Relaxed structures: amorphous Si42.5Al40.5La17 oxide

A learned potential made each cell by melting and quenching, and set its density. DFT then relaxed only the atoms.

A cell of the glass (Al11La5O48Si12), relaxed in r2SCAN:
76
Lattice="10.1925 0 0 0 10.1925 0 0 0 10.1925" pbc="T T T"
O 2.566 3.419 0
O 5.188 6.977 0.003
O 2.469 5.919 0.222
Si 4.486 8.382 0.26
O 4.226 1.482 0.434
Si 2.636 1.892 0.422
La 8.135 9.197 0.642
O 0.482 9.198 0.716
O 5.633 9.394 0.853
Si 7.386 2.774 1.123
O 6.188 3.807 1.307
O 3.29 8.562 1.307
O 7.041 1.245 1.437
Si 9.619 4.551 1.48
Al 5.324 0.761 1.592
O 1.805 1.627 1.762
Al 2.344 5.674 1.914
Al 1.682 8.747 1.881
O 8.739 3.235 1.953
O 8.798 5.823 1.999
O 0.91 4.345 2.204
O 1.378 7.042 2.512
Al 5.47 4.721 2.589
O 3.835 5.29 2.741
O 8.079 8.186 2.753
Al 1.377 2.721 3.027
O 6.337 6.18 3.134
Si 7.898 6.656 3.089
O 4.98 1.204 3.227
O 1.635 9.336 3.594
O 2.743 2.942 4.041
O 5.962 3.685 3.99
Al 1.382 7.68 4.146
O 0.192 2.198 4.216
Si 5.634 2.129 4.35
O 8.457 6.066 4.552
O 7.036 1.493 4.892
O 2.513 6.754 5.025
La 8.823 3.311 5.238
La 4.683 6.443 5.176
O 0.033 7.98 5.236
Si 3.19 3.03 5.563
La 1.078 0.31 5.662
O 4.671 2.246 5.689
Si 9.465 6.645 5.732
O 0.331 5.433 5.921
O 3.395 4.583 5.977
Al 7.409 0.382 6.219
O 7.029 8.884 6.181
O 9.052 1.038 6.52
O 2.347 2.115 6.589
Al 2.034 5.678 6.618
O 3.306 9.63 6.626
O 8.563 6.89 7.027
O 5.915 6.784 7.303
O 2.996 7.022 7.417
Si 7.237 7.792 7.39
O 6.752 1.133 7.701
O 8.799 3.424 7.67
Si 2.837 8.563 7.778
La 4.299 1.154 7.985
O 1.747 4.796 8.095
O 1.286 9.023 8.063
Al 8.422 1.649 8.217
O 4.34 4.714 8.794
O 7.436 8.411 8.835
Al 5.6 5.902 8.891
Si 8.392 4.217 9.039
O 7.229 5.264 9.028
O 3.918 8.988 8.987
O 9.35 0.591 9.24
Si 2.784 4.783 9.306
O 2.073 0.997 9.385
Al 0.734 10.052 9.399
O 7.803 2.785 9.722
O 9.623 4.599 10.052

A cell of the glass (Al13La5O53Si13), relaxed in r2SCAN:
84
Lattice="10.5017 0 0 0 10.5017 0 0 0 10.5017" pbc="T T T"
Si 9.456 3.206 0.28
O 1.89 8.997 0.311
O 8.934 1.721 0.532
O 9.819 7.86 0.673
Si 1.73 10.473 0.889
O 6.055 4.378 1.242
Si 4.494 0.574 1.324
O 1.515 5.652 1.43
O 9.99 3.882 1.646
O 3.002 0.269 1.821
O 5.457 9.821 1.792
O 4.87 1.981 1.926
O 0.408 10.496 1.906
La 5.266 6.78 2.11
O 7.978 9.209 2.113
Al 9.106 7.664 2.241
Si 0.453 4.914 2.399
Al 5.113 3.561 2.494
O 7.59 6.663 2.458
O 4.004 4.902 2.858
Si 6.662 9.731 2.909
O 10.023 6.129 3.084
O 6.926 0.712 3.468
O 1.288 4.069 3.522
Si 0.227 10.126 3.512
O 10.149 8.564 3.56
O 5.897 3.214 4.046
Al 2.654 5.069 4.004
O 6.047 8.687 3.982
Al 7.645 6.02 4.067
O 9.9 0.806 4.25
O 1.668 10.083 4.26
O 1.906 6.63 4.365
O 5.877 6.177 4.493
Si 6.256 1.7 4.565
Al 0.161 7.02 4.598
O 8.183 4.535 4.801
O 4.837 1.145 5.11
O 8.604 7.132 5.184
Al 5.432 7.922 5.492
O 3.228 4.379 5.572
Al 2.326 9.09 5.551
Al 9.056 1.395 5.718
O 7.36 1.831 5.736
O 3.669 7.943 5.692
La 1.766 1.991 5.758
O 0.096 5.509 5.773
Si 9.331 4.51 5.954
O 9.85 2.983 6.13
La 5.507 4.486 6.207
O 0.737 8.262 6.18
O 2.881 10.453 6.534
Al 4.609 0.257 6.598
Si 8.067 6.873 6.713
O 6.451 6.965 6.743
O 5.678 9.343 6.717
O 9.674 0.252 6.855
La 2.13 6.195 6.952
O 8.503 5.363 7.182
Al 10.065 9.158 7.291
O 8.397 8.233 7.581
O 5.108 1.412 7.798
O 4.235 5.907 7.81
O 1.86 2.423 7.87
Al 6.583 8.749 8.118
O 0.017 9.023 8.932
O 6.842 10.287 9.074
Si 5.752 1.053 9.212
O 6.051 4.91 9.164
Si 5.047 6.217 9.173
O 1.523 6.507 9.323
O 5.874 7.61 9.274
Si 1.576 2.608 9.452
O 0.077 3.236 9.616
O 6.398 2.388 9.859
O 2.586 3.735 10.035
Al 0.725 7.903 10.099
O 4.581 0.542 10.211
O 1.534 1.172 10.293
Si 6.676 3.922 10.305
O 8.255 4.17 10.267
Al 2.392 5.417 10.456
O 4.066 6.151 10.492
La 8.941 10.126 10.499

A cell of the glass (Al11La5O48Si12), relaxed in r2SCAN:
76
Lattice="10.1925 0 0 0 10.1925 0 0 0 10.1925" pbc="T T T"
Al 9.978 7.335 0.256
O 1.948 0.298 0.441
O 9.561 0.696 0.596
O 4.17 1.651 0.662
O 9.9 4.145 0.682
O 7.422 2.272 1.043
O 0.665 8.476 1.197
Si 0.618 10.106 1.202
Si 3.266 2.845 1.347
La 5.581 9.802 1.301
O 9.056 6.356 1.431
O 4.044 4.169 1.787
O 6.468 4.907 1.836
Si 9.73 4.991 2.099
O 3.765 6.64 2.069
Al 7.3 3.418 2.363
O 2.302 2.344 2.513
Al 4.982 5.42 2.743
O 0.595 0.14 2.837
O 7.276 9.99 2.771
O 8.779 4.055 3.005
O 0.768 5.522 3.062
O 4.143 9.606 3.067
La 2.448 7.975 3.358
O 6.667 2.302 3.722
Si 7.206 0.735 4.031
O 5.613 6.697 3.98
Si 0.043 0.361 4.32
Al 2.336 2.38 4.26
O 5.328 4.343 4.297
O 8.733 0.979 4.628
O 3.914 1.679 4.736
Al 4.413 10.13 4.729
Al 1.189 5.217 4.8
O 0.986 1.45 5.047
Al 5.338 2.698 4.995
O 2.225 3.894 4.985
O 0.106 9.108 5.046
O 6.103 0.368 5.16
Si 5.897 5.671 5.163
O 2.009 6.705 5.339
O 3.413 8.975 5.535
O 9.926 4.819 5.801
O 7.399 5.459 5.788
O 4.951 5.716 6.474
O 9.119 7.291 6.513
Si 8.811 5.721 6.555
Al 2.647 7.821 6.606
Si 9.995 8.656 6.616
O 5.538 3.15 6.687
La 9.467 2.411 6.809
O 9.025 9.768 7.327
O 1.195 8.464 7.355
Si 4.884 4.416 7.464
O 3.28 4.244 7.809
O 6.353 8.41 7.866
O 3.696 7.483 8.032
O 8.807 5.137 8.119
O 2.707 1.635 8.23
O 0.84 3.562 8.202
Si 2.363 3.144 8.545
Al 7.843 9.112 8.511
Si 4.961 8.299 8.66
O 8.646 2.248 8.807
O 5.445 4.821 8.919
O 4.405 9.729 9.191
Al 0.012 4.713 9.257
O 8.625 7.859 9.473
Al 3.239 0.725 9.607
O 0.906 6.201 9.63
O 7.314 0.155 9.669
La 7.148 5.918 10.033
Si 8.247 1.423 10.143
La 3.334 5.902 10.135
O 5.327 7.539 10.094
O 2.486 3.469 10.163

A cell of the glass (Al13La5O53Si13), relaxed in r2SCAN:
84
Lattice="10.5017 0 0 0 10.5017 0 0 0 10.5017" pbc="T T T"
Al 2.3 1.854 0.1
O 1.593 8.202 0.124
O 6.441 2.021 0.173
O 1.379 0.421 0.403
Si 7.983 1.704 0.369
Al 8.365 4.699 0.44
O 1.415 3.325 0.659
O 4.942 9.115 0.783
O 9.82 9.237 0.822
O 3.978 1.904 0.876
O 8.794 3.021 0.889
Al 1.955 6.563 0.886
Si 0.917 9.472 0.908
O 3.553 6.587 1.4
O 8.102 0.728 1.703
Al 4.64 7.799 1.857
O 8.219 5.562 2.003
O 0.712 6.08 2.062
Si 4.386 1.682 2.469
O 6.141 7.214 2.486
O 1.324 9.304 2.513
La 10.498 3.494 2.697
O 3.495 0.387 2.847
O 5.903 1.435 2.944
Si 6.892 5.908 2.963
Si 7.513 1.233 3.14
O 5.952 4.578 3.101
O 3.855 2.998 3.265
La 9.741 7.21 3.298
Si 2.641 9.68 3.429
O 8.288 2.568 3.636
O 3.53 8.312 3.56
Si 4.61 4.253 3.986
O 0.903 1.929 4.074
O 3.656 5.494 4.176
O 7.726 0.093 4.29
O 7.62 6.139 4.392
O 10.013 5.003 4.533
Al 3.057 6.98 4.743
O 2.074 10.115 4.881
O 1.293 6.816 5.009
Si 1.001 0.81 5.191
O 5.224 3.812 5.436
La 7.883 4.026 5.448
O 10.118 0.064 5.479
O 8.684 8.427 5.459
Si 8.607 10.023 5.532
Si 0.485 5.568 5.727
O 1.365 4.331 6.245
O 3.541 7.384 6.377
O 5.478 9.302 6.421
O 4.392 1.307 6.682
O 1.552 1.433 6.666
O 6.773 2.015 6.789
O 9.508 2.524 6.753
Al 5.192 2.843 6.842
O 10.13 6.22 6.955
O 7.938 10.459 6.998
Al 6.008 0.341 7.071
Al 0.65 2.983 7.093
Si 4.282 8.544 7.22
O 6.961 5.17 7.426
La 7.923 7.468 7.474
Al 2.987 0.775 7.568
O 2.988 9.526 7.66
Al 8.33 1.731 7.829
La 1.277 7.583 8.255
O 9.855 8.656 8.547
O 5.308 3.354 8.571
O 4.953 7.984 8.573
O 7.958 3.155 8.808
O 0.892 3.273 8.756
Si 6.764 4.24 8.751
O 5.577 0.262 8.861
O 3.206 1.636 9.089
O 7.397 8.714 9.547
O 8.649 0.817 9.577
Al 5.683 9.116 9.741
Al 4.987 1.783 9.751
O 1.79 5.654 9.813
Al 8.932 9.492 9.813
Si 0.819 4.338 9.947
O 6.908 5.107 10.089
O 9.895 5.038 10.208

A cell of the glass (Al11La5O50Si13), relaxed in r2SCAN:
79
Lattice="10.3308 0 0 0 10.3308 0 0 0 10.3308" pbc="T T T"
O 9.486 7.424 0.035
O 2.045 7.703 0.079
O 0.687 5.069 0.297
Al 9.366 5.631 0.29
Si 8.741 1.943 0.791
La 5.59 0.164 0.949
O 1.644 1.403 1.02
O 6.945 8.84 0.966
Al 4.488 4.58 1.224
Al 8.299 7.885 1.267
O 8.564 3.423 1.374
O 2.872 3.684 1.455
O 4.113 8.575 1.468
Al 1.879 5.232 1.555
O 8.253 6.038 1.69
O 3.481 6.004 1.778
O 9.223 0.829 1.868
Si 2.446 2.244 2.119
O 5.864 4.294 2.158
Al 7.542 4.432 2.389
O 3.793 1.452 2.485
O 9.299 8.527 2.569
Al 3.709 7.496 2.84
Si 9.598 10.076 3.048
O 1.08 5.217 3.138
O 1.66 2.677 3.485
O 6.059 0.826 3.588
O 0.732 10.279 3.609
O 2.381 8.043 3.765
O 5.047 7.289 3.935
O 8.254 4.426 3.978
Al 4.416 1.241 4.121
La 9.326 6.492 4.142
O 8.493 10.309 4.214
Si 1.444 4.096 4.276
Al 1.942 9.484 4.602
Si 7.22 0.814 4.72
O 3.41 0.13 5.003
O 2.789 4.504 5.113
O 4.573 2.589 5.205
O 0.232 4.058 5.341
O 7.676 2.21 5.369
O 5.389 5.173 5.446
Si 5.551 6.813 5.36
Al 8.755 3.617 5.547
O 10.235 7.814 5.502
O 7.087 7.422 5.557
Si 4.243 4.061 5.729
O 6.649 0.002 6.029
O 1.376 9.679 6.378
O 8.356 5.073 6.562
Al 7.386 8.824 6.602
O 4.77 7.325 6.741
Si 0.126 8.696 6.813
O 8.985 9.415 7.125
O 9.338 2.746 7.199
La 3.402 0.423 7.445
O 4.049 3.93 7.367
La 7.73 1.335 7.925
Si 7.619 5.032 7.982
O 0.564 7.735 8.022
O 6.667 3.683 8.075
La 0.548 3.901 8.134
O 6.41 8.797 8.098
Si 5.542 7.434 8.202
O 6.63 6.238 8.346
O 5.116 1.758 8.501
Si 5.088 3.381 8.536
O 1.776 1.828 8.669
O 8.78 4.923 9.127
O 4.498 7.299 9.421
O 3.699 9.745 9.544
Al 0.568 8.23 9.673
O 0.516 9.971 9.697
Si 0.956 1.147 9.905
O 9.904 2.074 9.93
O 4.728 4.116 9.894
O 7.437 1.417 10.326
Si 3.525 8.307 10.295

A cell of the glass (Al13La5O51Si12), relaxed in r2SCAN:
81
Lattice="10.3679 0 0 0 10.3679 0 0 0 10.3679" pbc="T T T"
O 6.697 7.298 0.198
Si 9.569 2.122 0.43
O 7.974 2.335 0.654
Al 4.963 7.491 0.701
O 0.097 3.406 0.787
O 9.996 6.32 0.813
O 10.114 0.673 0.953
O 4.43 5.861 1.174
La 2.271 4.027 1.257
La 7.875 4.837 1.419
Al 8.772 9.972 1.724
La 2.305 9.625 1.88
O 7.113 9.464 1.964
O 4.75 0.429 2.07
O 4.765 3.577 2.179
Si 10.247 7.157 2.164
O 9.991 8.734 2.172
O 4.742 8.312 2.271
O 2.605 2.015 2.362
Si 4.701 5.152 2.621
O 1.42 7.009 2.72
Si 5.691 9.586 2.662
Al 4.571 1.972 2.887
O 8.263 3.447 3.095
O 8.673 0.747 3.24
O 9.215 6.372 3.206
O 6.101 5.626 3.256
O 3.325 5.26 3.499
Si 7.853 2.066 3.76
O 6.217 1.894 3.905
O 1.474 10.291 3.857
Al 2.164 1.516 4.024
Al 2.084 6.278 4.202
O 5.82 9.762 4.31
O 3.834 1.43 4.453
O 0.636 5.2 4.728
Si 9.542 6.054 4.776
O 1.038 2.333 5.039
Al 6.469 5.762 4.988
Al 5.288 0.984 5.336
O 8.37 2.149 5.345
O 8.237 5.176 5.291
La 9.953 0.226 5.359
O 2.386 7.271 5.55
O 6.278 7.282 5.631
O 9.738 7.376 5.59
Al 6.59 8.918 5.739
O 5.635 4.495 5.751
Al 0.993 3.812 5.916
O 8.236 9.269 6.156
Al 8.389 3.642 6.256
O 5.059 2.117 6.638
O 5.671 10.144 6.692
O 2.419 4.187 6.763
O 9.953 3.938 6.943
Si 5.57 3.547 7.029
Si 2.236 7.386 7.149
Al 9.439 8.185 7.179
O 7.178 3.434 7.504
O 2.74 8.85 7.635
O 0.714 7.142 7.705
O 10.187 9.732 7.708
O 3.25 6.362 7.909
Si 3.156 4.755 8.076
O 4.662 4.158 8.244
Si 5.715 0.134 8.327
O 8.478 7.406 8.481
O 6.405 9.113 8.839
O 4.178 0.205 8.9
O 6.571 1.348 8.873
La 10.171 5.339 8.992
Si 3.045 9.424 9.109
O 9.513 1.728 9.161
Al 7.72 2.618 9.16
O 2.225 4.46 9.388
Al 10.165 10.291 9.382
O 8.23 4.334 9.568
Si 7.581 8.267 9.56
O 1.647 9.979 9.821
O 3.636 8.366 10.22
O 8.718 9.327 10.201
